Relaxed structures from a DFT study of interstitial H near the interface of Si3N4 on Si(001)

They can include metastable forms and reference structures, such as a clean host or a free molecule. Learned potentials proposed many of the starting structures, and made any amorphous part.

A periodic cell (H19N72Si163, charge +1), relaxed in r2SCAN:
254
Lattice="11.5491 0 0 0 11.5491 0 0.5542 0.4135 28.1478" pbc="T T T"
H 7.276 2.558 0.021
Si 6.569 8.958 0.032
N 6.91 3.522 0.062
N 11.429 5.025 0.115
N 6.551 10.646 0.112
H 0.093 6.009 0.237
N 4.066 3.71 0.392
N 4.166 0.267 0.568
Si 9.713 0.459 0.796
Si 9.935 4.56 0.986
Si 9.721 8.475 0.967
Si 2.371 3.452 1.195
Si 2.553 11.522 1.232
Si 5.757 3.802 1.295
Si 2.818 7.751 1.304
Si 5.654 11.42 1.408
Si 5.206 7.858 1.529
Si 9.971 2.364 2.221
Si 2.157 5.693 2.336
Si 9.774 6.396 2.37
Si 5.87 5.848 2.518
Si 9.632 10.208 2.481
Si 6.015 1.894 2.618
Si 2.166 9.646 2.578
Si 2.251 1.782 2.735
Si 5.717 9.687 2.93
Si 0.188 6.04 3.691
Si 0.185 2.133 3.81
Si 8.059 2.151 3.751
Si 7.882 6.042 3.769
Si 0.098 9.881 3.765
Si 3.968 5.775 3.906
Si 7.828 9.846 3.952
Si 4.144 1.935 4.066
Si 3.842 9.737 4.221
Si 0.185 4.102 5.115
Si 7.93 4.076 5.125
Si 0.177 7.918 5.132
Si 0.16 0.208 5.209
Si 7.898 0.257 5.241
Si 7.85 7.882 5.238
Si 4.046 3.927 5.314
Si 3.95 7.709 5.329
Si 4.003 0.121 5.5
Si 9.829 4.06 6.523
Si 9.813 7.849 6.545
Si 9.809 0.169 6.617
Si 2.06 4.03 6.572
Si 6.022 4.031 6.569
Si 2.02 7.845 6.618
Si 5.934 7.836 6.604
Si 2.011 0.199 6.696
Si 6.011 0.184 6.691
Si 9.811 2.148 7.921
Si 9.813 5.948 7.941
Si 5.976 2.145 7.986
Si 2.037 2.151 7.992
Si 2.053 5.932 7.965
Si 5.967 5.931 7.966
Si 2.066 9.764 7.981
Si 5.971 9.753 7.979
Si 9.807 9.755 7.955
Si 7.909 2.149 9.321
Si 4.006 2.154 9.3
Si 7.887 5.947 9.316
Si 11.711 5.932 9.343
Si 4.007 5.956 9.29
Si 7.884 9.733 9.343
Si 4.018 9.771 9.31
Si 11.684 2.15 9.354
Si 11.715 9.74 9.357
Si 4.015 0.183 10.597
Si 7.891 0.18 10.603
Si 11.713 0.173 10.628
Si 3.997 4.069 10.684
Si 7.88 4.065 10.718
Si 11.714 4.06 10.746
Si 4.013 7.844 10.703
Si 7.87 7.816 10.745
Si 11.726 7.815 10.752
Si 5.949 0.221 11.922
Si 2.102 0.203 11.958
Si 5.913 4.085 12.045
Si 9.797 11.67 11.969
Si 2.11 4.08 12.1
Si 9.796 4.071 12.095
Si 2.118 7.83 12.126
Si 5.916 7.827 12.104
Si 9.795 7.783 12.111
Si 5.882 2.125 13.312
Si 9.805 2.058 13.267
Si 2.072 9.855 13.332
Si 5.975 9.87 13.278
Si 2.144 2.101 13.353
Si 9.795 9.758 13.356
Si 2.14 5.931 13.605
Si 5.88 5.912 13.562
Si 9.801 5.918 13.596
Si 7.852 2.019 14.528
Si 11.727 2.023 14.593
Si 4.045 10.022 14.573
Si 7.861 9.739 14.677
Si 11.706 9.779 14.716
Si 4.025 2.192 14.789
Si 7.809 5.847 14.921
Si 11.762 5.927 14.989
Si 4.025 5.927 15.117
Si 7.849 11.72 15.923
Si 4.121 8.222 15.976
Si 11.642 11.726 16.022
Si 4.013 0.281 16.127
Si 7.87 3.743 16.073
Si 11.72 3.793 16.095
Si 7.769 7.867 16.147
Si 11.839 7.979 16.248
Si 3.998 3.806 16.568
H 9.61 9.791 17.135
Si 9.682 0.682 17.283
Si 9.8 3.155 17.278
Si 9.739 8.302 17.306
Si 2.358 8.683 17.398
Si 6.029 11.701 17.387
Si 1.992 11.79 17.4
Si 5.909 8.534 17.467
Si 6.176 3.221 17.637
Si 1.813 3.312 17.728
N 6.075 10.135 18.184
N 2.111 10.25 18.262
N 1.63 1.645 18.482
N 6.285 1.553 18.452
N 2.772 7.44 18.554
N 5.663 7.38 18.745
H 6.383 6.664 18.796
N 9.813 4.001 18.869
N 6.658 4.339 18.939
N 1.345 4.532 18.937
H 11.583 7.184 18.908
H 6.813 10.099 18.898
N 4.026 5.106 19.439
Si 4.184 6.84 19.405
N 11.13 9.895 19.445
Si 9.927 11.161 19.4
Si 1.355 7.337 19.544
Si 9.823 8.717 19.61
Si 8.235 4.072 19.663
Si 11.339 4.255 19.752
Si 1.244 10.152 19.791
Si 0.784 1.372 20.046
N 8.747 10.082 20.121
N 10.671 0.875 20.229
Si 6.426 1.689 20.207
Si 5.381 4.306 20.181
Si 2.477 4.899 20.26
H 10.05 1.661 20.389
N 7.832 2.624 20.61
N 1.632 8.738 20.557
N 5.113 2.709 20.694
N 0.512 2.931 20.655
N 1.752 6.336 20.821
N 1.592 11.539 20.808
H 4.004 10.241 20.872
N 9.303 7.766 20.988
H 6.135 8.668 21.032
N 8.398 5.053 21.081
N 4.165 7.18 21.186
N 10.959 5.073 21.266
N 6 0.565 21.501
Si 2.586 7.73 21.528
H 6.526 5.799 21.596
Si 8.353 9.22 21.594
N 5.792 5.103 21.666
Si 9.601 6.154 21.674
N 6.626 9.217 21.737
N 3.098 4.381 21.814
N 3.994 10.397 21.882
Si 11.254 3.494 22.037
Si 8.303 3.594 21.986
Si 4.89 1.797 22.141
Si 4.295 5.709 22.201
Si 2.658 11.475 22.221
Si 5.707 10.574 22.28
N 3.177 1.577 22.361
N 9.789 2.786 22.38
H 11.597 8.753 22.456
Si 2.509 3.108 22.823
H 11.031 11.572 22.793
N 11.314 7.98 23.049
N 2.423 8.078 23.118
N 0.826 3.046 23.213
N 8.967 9.544 23.231
N 9.291 6.421 23.414
N 7.993 3.812 23.706
N 5.443 2.034 23.809
Si 9.822 8.09 23.822
N 2.107 10.841 23.806
N 10.899 11.527 23.804
N 8.227 0.946 23.852
Si 9.109 2.417 23.896
N 4.228 5.948 23.915
Si 1.109 7.438 23.928
N 6.057 10.825 23.997
N 1.358 5.794 24.087
H 4.452 7.938 24.213
Si 9.235 11.083 24.169
Si 2.676 9.25 24.315
Si 6.594 0.882 24.431
N 3.084 3.531 24.37
H 0.591 5.274 24.501
Si 8.4 5.329 24.47
Si 2.824 5.205 24.724
N 4.309 8.818 24.699
Si 11.987 2.743 24.831
Si 0.805 11.537 24.764
N 7.05 6.305 24.897
Si 4.469 2.795 25.049
Si 5.508 5.643 25.002
N 10.281 2.505 25.07
N 1.414 8.433 25.329
Si 5.562 9.774 25.278
N 1.304 1.487 25.526
N 10.104 8.397 25.551
N 5.245 4.139 25.785
N 11.947 4.085 25.897
N 8.816 10.842 25.852
N 9.118 4.885 26.008
N 11.894 10.717 26.142
N 6.58 1.013 26.18
Si 10.306 3.716 26.244
N 3.941 1.766 26.342
N 6.987 8.842 26.285
Si 11.669 9.038 26.256
Si 8.83 9.229 26.349
N 2.81 5.337 26.481
Si 6.782 7.079 26.451
N 4.744 10.583 26.513
N 5.202 6.518 26.595
Si 2.301 1.711 26.934
Si 5.048 0.63 26.991
Si 4.43 5.076 27.019
H 4.019 10.047 26.971
Si 8.008 11.944 27.021
Si 1.409 4.576 27.152
H 10.263 3.257 27.63
Si 8.613 5.093 27.676
N 7.798 6.58 27.7
Si 11.998 11.076 27.819
N 9.029 1.337 27.904
N 2.043 3.182 27.941
H 2.98 8.331 28.023
N 11.608 9.25 28.025
N 2.044 11.883 27.99
H 4.744 3.19 28.105
H 8.385 7.314 28.088
N 8.847 9.005 28.061

A periodic cell (H19N72Si163, charge -1), relaxed in r2SCAN:
254
Lattice="11.5491 0 0 0 11.5491 0 0.5542 0.4135 28.1478" pbc="T T T"
H 7.192 2.571 0.015
Si 6.555 8.948 0.033
N 6.869 3.542 0.074
N 11.409 5.05 0.084
N 6.573 10.638 0.141
H 0.118 6.012 0.269
N 4.158 0.237 0.558
N 4.07 4.06 0.584
Si 9.718 0.465 0.79
Si 9.936 4.572 0.965
Si 9.716 8.475 0.968
Si 2.502 3.492 1.141
Si 2.551 11.532 1.23
Si 5.653 3.848 1.261
Si 2.825 7.721 1.327
Si 5.646 11.433 1.405
Si 5.218 7.841 1.552
Si 9.972 2.381 2.209
Si 2.131 5.67 2.346
Si 9.777 6.398 2.377
Si 5.915 5.839 2.543
Si 9.632 10.214 2.482
Si 5.996 1.935 2.585
Si 2.171 9.643 2.568
Si 2.268 1.824 2.691
Si 5.713 9.696 2.926
Si 8.043 2.17 3.727
Si 0.192 6.071 3.703
Si 0.205 2.155 3.782
Si 7.895 6.077 3.795
Si 0.104 9.891 3.763
Si 3.973 5.786 3.892
Si 7.824 9.862 3.952
Si 4.142 1.938 4.052
Si 3.84 9.744 4.221
Si 0.183 4.118 5.106
Si 7.935 4.09 5.119
Si 0.169 7.938 5.145
Si 0.166 0.232 5.191
Si 7.898 0.281 5.229
Si 4.048 3.936 5.3
Si 3.952 7.71 5.322
Si 7.864 7.91 5.257
Si 4.003 0.132 5.494
Si 9.832 4.068 6.519
Si 9.813 0.187 6.604
Si 2.063 4.039 6.561
Si 6.022 4.04 6.56
Si 2.023 7.858 6.616
Si 5.933 7.85 6.603
Si 9.818 7.878 6.565
Si 2.012 0.21 6.69
Si 6.012 0.195 6.684
Si 9.814 2.16 7.919
Si 9.815 5.959 7.938
Si 2.038 2.162 7.986
Si 5.977 2.156 7.98
Si 2.054 5.94 7.959
Si 5.968 5.94 7.96
Si 2.067 9.777 7.979
Si 5.973 9.766 7.978
Si 9.811 9.782 7.963
Si 4.007 2.163 9.295
Si 7.91 2.157 9.318
Si 11.712 5.94 9.34
Si 4.008 5.964 9.286
Si 7.888 5.956 9.313
Si 7.884 9.749 9.345
Si 4.019 9.783 9.309
Si 11.687 2.159 9.352
Si 11.72 9.755 9.361
Si 4.016 0.194 10.597
Si 7.891 0.192 10.606
Si 11.717 0.185 10.632
Si 3.998 4.078 10.682
Si 7.88 4.074 10.716
Si 11.715 4.069 10.746
Si 7.872 7.826 10.742
Si 4.014 7.853 10.7
Si 11.727 7.823 10.751
Si 5.949 0.23 11.925
Si 2.105 0.212 11.962
Si 5.913 4.091 12.044
Si 9.798 11.678 11.97
Si 2.111 4.086 12.1
Si 9.796 4.077 12.094
Si 2.119 7.836 12.125
Si 5.917 7.834 12.102
Si 9.796 7.788 12.111
Si 5.881 2.132 13.316
Si 9.805 2.064 13.27
Si 2.074 9.861 13.333
Si 5.975 9.876 13.278
Si 2.146 2.108 13.357
Si 9.795 9.763 13.356
Si 2.141 5.936 13.606
Si 5.88 5.917 13.563
Si 9.801 5.922 13.597
Si 7.852 2.023 14.531
Si 11.727 2.027 14.596
Si 4.046 10.025 14.575
Si 7.861 9.741 14.678
Si 11.707 9.783 14.716
Si 4.026 2.198 14.796
Si 7.809 5.847 14.924
Si 11.762 5.928 14.991
Si 4.026 5.929 15.12
Si 7.85 11.721 15.925
Si 4.121 8.224 15.976
Si 11.64 11.729 16.023
Si 4.014 0.283 16.129
Si 7.868 3.743 16.08
Si 11.722 3.793 16.101
Si 7.772 7.869 16.148
Si 11.839 7.983 16.248
Si 3.999 3.806 16.581
H 9.61 9.791 17.127
Si 9.682 0.68 17.289
Si 9.8 3.155 17.284
Si 9.741 8.304 17.312
Si 2.359 8.68 17.4
Si 6.031 11.701 17.392
Si 1.991 11.789 17.402
Si 5.908 8.529 17.469
Si 6.176 3.216 17.649
Si 1.812 3.309 17.739
N 6.075 10.132 18.182
N 2.109 10.248 18.258
N 6.287 1.549 18.454
N 1.63 1.639 18.483
N 2.773 7.427 18.541
N 5.656 7.37 18.736
H 6.386 6.666 18.809
N 9.812 3.997 18.869
N 6.655 4.334 18.944
N 1.345 4.524 18.942
H 11.589 7.174 18.896
H 6.798 10.096 18.912
N 4.023 5.093 19.433
Si 4.181 6.826 19.41
N 11.131 9.89 19.439
Si 9.926 11.154 19.409
Si 1.359 7.325 19.539
Si 9.821 8.713 19.619
Si 8.233 4.064 19.671
Si 11.339 4.244 19.762
Si 1.245 10.148 19.795
Si 0.788 1.365 20.058
N 8.748 10.076 20.124
N 10.673 0.869 20.226
Si 6.425 1.679 20.222
Si 5.374 4.296 20.195
Si 2.48 4.887 20.275
H 10.055 1.646 20.432
N 1.639 8.728 20.539
N 7.835 2.616 20.608
N 5.114 2.697 20.698
N 0.512 2.922 20.657
N 1.753 6.33 20.817
N 1.596 11.532 20.81
H 4.007 10.278 20.872
N 9.294 7.754 20.978
H 6.122 8.646 21.043
N 8.405 5.046 21.08
N 4.162 7.174 21.178
N 10.961 5.063 21.266
N 5.997 0.545 21.493
Si 2.585 7.727 21.529
H 6.533 5.79 21.604
Si 8.347 9.209 21.604
N 5.789 5.107 21.66
Si 9.608 6.146 21.683
N 6.622 9.209 21.73
N 3.107 4.373 21.817
N 3.989 10.4 21.886
Si 11.26 3.482 22.05
Si 8.314 3.586 21.992
Si 4.89 1.783 22.16
Si 4.297 5.709 22.224
Si 2.657 11.481 22.242
Si 5.703 10.56 22.298
N 3.168 1.584 22.359
N 9.795 2.761 22.373
H 11.591 8.817 22.528
H 11.022 11.571 22.803
Si 2.525 3.119 22.866
N 11.305 7.987 23.035
N 2.406 8.092 23.107
N 0.832 3.042 23.221
N 8.964 9.533 23.229
N 9.315 6.407 23.412
N 8.01 3.816 23.693
N 5.434 1.994 23.802
Si 9.82 8.077 23.831
N 2.099 10.843 23.811
N 10.891 11.515 23.812
N 8.222 0.937 23.857
Si 9.104 2.412 23.902
N 4.226 5.974 23.915
Si 1.099 7.43 23.919
N 1.353 5.787 24.039
N 6.059 10.793 24.008
Si 9.227 11.075 24.181
H 4.408 7.886 24.279
Si 2.668 9.247 24.319
Si 6.581 0.863 24.44
N 3.095 3.552 24.401
H 0.601 5.274 24.492
Si 8.382 5.339 24.479
N 4.298 8.811 24.691
Si 11.982 2.76 24.846
Si 2.825 5.25 24.754
Si 0.798 11.547 24.777
N 7.068 6.368 24.852
Si 5.534 5.636 24.998
N 10.273 2.518 25.069
Si 4.485 2.798 25.093
N 1.397 8.435 25.315
Si 5.573 9.728 25.296
N 1.272 1.492 25.538
N 5.446 4.096 25.639
N 10.1 8.388 25.554
N 11.933 4.104 25.897
N 8.812 10.821 25.855
N 9.095 4.883 26.014
N 11.891 10.712 26.147
N 6.574 0.969 26.186
N 3.903 1.572 26.204
Si 10.299 3.733 26.247
N 6.988 8.818 26.295
Si 11.664 9.034 26.261
Si 8.816 9.206 26.353
N 2.78 5.463 26.455
Si 6.75 7.038 26.459
N 5.215 6.401 26.575
N 4.803 10.491 26.584
Si 2.317 1.715 26.925
H 3.823 3.51 26.901
Si 5.031 0.575 26.98
Si 4.436 4.823 27
H 4.037 9.972 26.99
Si 8.005 11.927 27.031
Si 1.437 4.615 27.132
H 10.255 3.261 27.629
Si 8.581 5.086 27.689
N 7.794 6.584 27.708
Si 12.002 11.078 27.824
N 9.042 1.325 27.888
N 2.022 3.191 27.948
H 2.996 8.319 28.046
N 11.606 9.248 28.03
N 2.036 11.885 27.996
H 8.405 7.317 28.055
N 8.845 9.001 28.065

A periodic cell (H19N72Si163, charge -1), relaxed in r2SCAN:
254
Lattice="11.5491 0 0 0 11.5491 0 0.5542 0.4135 28.1478" pbc="T T T"
N 6.809 3.515 0.019
N 11.31 5.148 0.017
Si 6.581 8.922 0.038
N 6.649 10.604 0.127
H 11.536 6.117 0.208
H 2.784 1.504 0.332
N 3.98 3.948 0.462
N 4.241 0.009 0.567
Si 9.715 0.458 0.777
Si 9.895 4.58 0.957
Si 9.712 8.445 0.969
Si 2.575 0.141 1.147
Si 2.396 3.513 1.15
Si 5.586 3.783 1.205
Si 2.797 7.787 1.352
Si 5.704 11.343 1.413
Si 5.202 7.834 1.545
Si 9.971 2.376 2.203
Si 2.098 5.713 2.332
Si 9.745 6.387 2.387
Si 5.857 5.798 2.5
Si 2.189 9.754 2.53
Si 9.636 10.203 2.472
Si 5.969 1.895 2.562
Si 2.239 1.866 2.739
Si 5.754 9.646 2.956
Si 8.022 2.168 3.704
Si 0.168 6.074 3.705
Si 0.123 9.9 3.743
Si 0.177 2.168 3.814
Si 7.846 6.047 3.772
Si 3.94 5.788 3.882
Si 7.853 9.833 3.968
Si 4.134 1.953 4.059
Si 3.837 9.752 4.196
Si 0.162 4.13 5.12
Si 7.917 4.077 5.114
Si 0.159 7.95 5.133
Si 0.149 0.227 5.191
Si 7.89 0.275 5.216
Si 4.044 3.947 5.302
Si 3.943 7.721 5.307
Si 7.852 7.877 5.255
Si 3.999 0.131 5.482
Si 9.812 4.073 6.523
Si 9.799 0.187 6.601
Si 2.054 4.039 6.559
Si 6.013 4.045 6.563
Si 5.92 7.846 6.599
Si 2.014 7.856 6.604
Si 9.81 7.862 6.558
Si 2.005 0.207 6.679
Si 6.006 0.195 6.675
Si 9.804 2.159 7.916
Si 9.806 5.958 7.946
Si 2.033 2.158 7.979
Si 5.971 2.155 7.975
Si 2.049 5.941 7.954
Si 5.965 5.943 7.963
Si 2.059 9.774 7.969
Si 5.965 9.765 7.969
Si 9.794 9.774 7.951
Si 4.001 2.159 9.29
Si 7.902 2.158 9.315
Si 11.682 2.155 9.346
Si 11.71 5.935 9.338
Si 4.002 5.962 9.284
Si 7.881 5.959 9.318
Si 7.875 9.745 9.34
Si 4.012 9.78 9.301
Si 11.709 9.75 9.348
Si 4.012 0.19 10.592
Si 7.885 0.19 10.601
Si 11.711 0.18 10.623
Si 3.994 4.074 10.678
Si 7.876 4.073 10.715
Si 11.714 4.064 10.742
Si 7.866 7.827 10.744
Si 11.722 7.822 10.745
Si 4.01 7.851 10.696
Si 5.945 0.227 11.92
Si 2.1 0.207 11.955
Si 5.91 4.088 12.042
Si 9.794 11.675 11.964
Si 2.109 4.081 12.097
Si 9.795 4.074 12.091
Si 2.115 7.834 12.12
Si 5.911 7.832 12.101
Si 9.793 7.787 12.108
Si 5.881 2.129 13.312
Si 9.805 2.06 13.266
Si 2.072 9.858 13.329
Si 5.973 9.874 13.276
Si 2.145 2.103 13.353
Si 9.795 9.761 13.353
Si 2.14 5.933 13.601
Si 5.879 5.914 13.56
Si 9.801 5.919 13.594
Si 7.853 2.02 14.527
Si 11.727 2.022 14.593
Si 4.045 10.022 14.572
Si 7.861 9.739 14.675
Si 11.707 9.779 14.713
Si 4.026 2.192 14.791
Si 7.81 5.844 14.919
Si 11.763 5.924 14.988
Si 4.026 5.925 15.116
Si 7.853 11.718 15.922
Si 4.123 8.22 15.973
Si 11.644 11.724 16.022
Si 4.016 0.279 16.126
Si 7.875 3.74 16.077
Si 11.725 3.788 16.098
Si 7.774 7.866 16.145
Si 11.841 7.978 16.244
Si 4.002 3.802 16.576
H 9.612 9.785 17.131
Si 9.685 0.674 17.287
Si 9.806 3.15 17.284
Si 9.743 8.297 17.308
Si 2.362 8.675 17.397
Si 6.033 11.697 17.387
Si 1.996 11.783 17.401
Si 5.911 8.526 17.464
Si 6.182 3.213 17.643
Si 1.816 3.301 17.734
N 6.078 10.129 18.18
N 2.116 10.242 18.259
N 6.29 1.545 18.451
N 1.637 1.633 18.484
N 2.778 7.422 18.54
N 5.662 7.37 18.736
H 6.395 6.669 18.811
N 9.822 3.989 18.873
N 6.666 4.328 18.942
N 1.348 4.516 18.94
H 11.594 7.166 18.896
H 6.809 10.092 18.902
N 4.032 5.089 19.429
Si 4.187 6.823 19.404
N 11.14 9.882 19.436
Si 9.936 11.147 19.404
Si 1.364 7.32 19.538
Si 9.829 8.704 19.615
Si 8.242 4.056 19.671
Si 11.346 4.236 19.767
Si 1.253 10.143 19.795
Si 0.798 1.356 20.058
N 8.757 10.068 20.121
N 10.682 0.863 20.222
Si 6.433 1.676 20.215
Si 5.385 4.293 20.186
Si 2.485 4.882 20.264
H 10.063 1.642 20.417
N 1.644 8.722 20.539
N 7.847 2.604 20.605
N 5.127 2.696 20.699
N 0.524 2.914 20.662
N 1.76 6.323 20.814
N 1.604 11.524 20.814
H 4.017 10.274 20.86
N 9.305 7.745 20.979
H 6.148 8.651 21.026
N 8.411 5.031 21.085
N 4.168 7.164 21.176
N 10.969 5.052 21.275
N 6.01 0.549 21.495
Si 2.593 7.721 21.527
H 6.535 5.787 21.602
Si 8.366 9.206 21.604
N 5.796 5.098 21.657
Si 9.611 6.135 21.685
N 6.638 9.204 21.728
N 3.107 4.357 21.803
N 4.004 10.389 21.875
Si 8.323 3.567 21.992
Si 11.273 3.468 22.057
Si 4.907 1.784 22.16
Si 4.298 5.692 22.206
Si 2.67 11.463 22.247
Si 5.718 10.559 22.284
N 3.192 1.564 22.353
N 9.805 2.756 22.377
H 11.598 8.768 22.502
Si 2.521 3.089 22.836
H 11.071 11.592 22.82
N 11.317 7.952 23.035
N 2.419 8.091 23.104
N 0.84 3.008 23.226
N 8.992 9.529 23.224
N 9.295 6.399 23.415
N 8.008 3.786 23.698
N 5.461 2.017 23.816
Si 9.831 8.064 23.828
N 2.125 10.842 23.827
N 10.931 11.525 23.827
N 8.249 0.923 23.85
Si 9.131 2.394 23.907
N 4.225 5.938 23.901
Si 1.121 7.42 23.919
N 1.378 5.775 24.033
N 6.08 10.805 23.984
H 4.452 7.907 24.197
Si 9.271 11.071 24.181
Si 2.685 9.242 24.325
Si 6.613 0.862 24.44
N 3.1 3.517 24.366
H 0.611 5.255 24.455
Si 8.386 5.307 24.475
Si 2.83 5.191 24.725
N 4.326 8.801 24.659
Si 0.839 11.567 24.823
Si 12.021 2.731 24.872
N 7.037 6.284 24.87
Si 5.489 5.629 25.016
N 10.296 2.496 25.078
Si 4.47 2.772 25.081
N 1.419 8.41 25.321
Si 5.58 9.746 25.262
N 10.107 8.365 25.543
N 1.326 1.499 25.608
N 5.223 4.136 25.793
N 11.925 4.14 25.845
N 8.844 10.814 25.853
N 9.084 4.859 26.012
N 11.882 10.684 26.143
N 6.608 0.975 26.178
Si 10.308 3.728 26.234
N 3.951 1.718 26.328
N 7 8.819 26.263
Si 11.671 9.01 26.255
Si 8.835 9.199 26.346
Si 6.763 7.062 26.432
N 2.794 5.365 26.455
N 4.759 10.561 26.473
N 5.184 6.517 26.555
Si 5.066 0.601 26.996
H 4.1 10.008 27.006
Si 8.037 11.923 27.023
Si 2.363 1.755 27.125
Si 1.352 4.673 27.123
Si 4.411 5.069 27.063
H 10.313 3.291 27.629
Si 8.544 5.056 27.68
N 7.764 6.561 27.687
Si 11.975 11.032 27.826
N 9.045 1.357 27.877
N 1.909 3.31 27.957
H 8.386 7.283 28.046
N 11.593 9.202 28.02
N 1.963 11.813 28.022
H 7.7 2.96 28.111
H 3 8.344 28.056
N 8.854 8.943 28.05
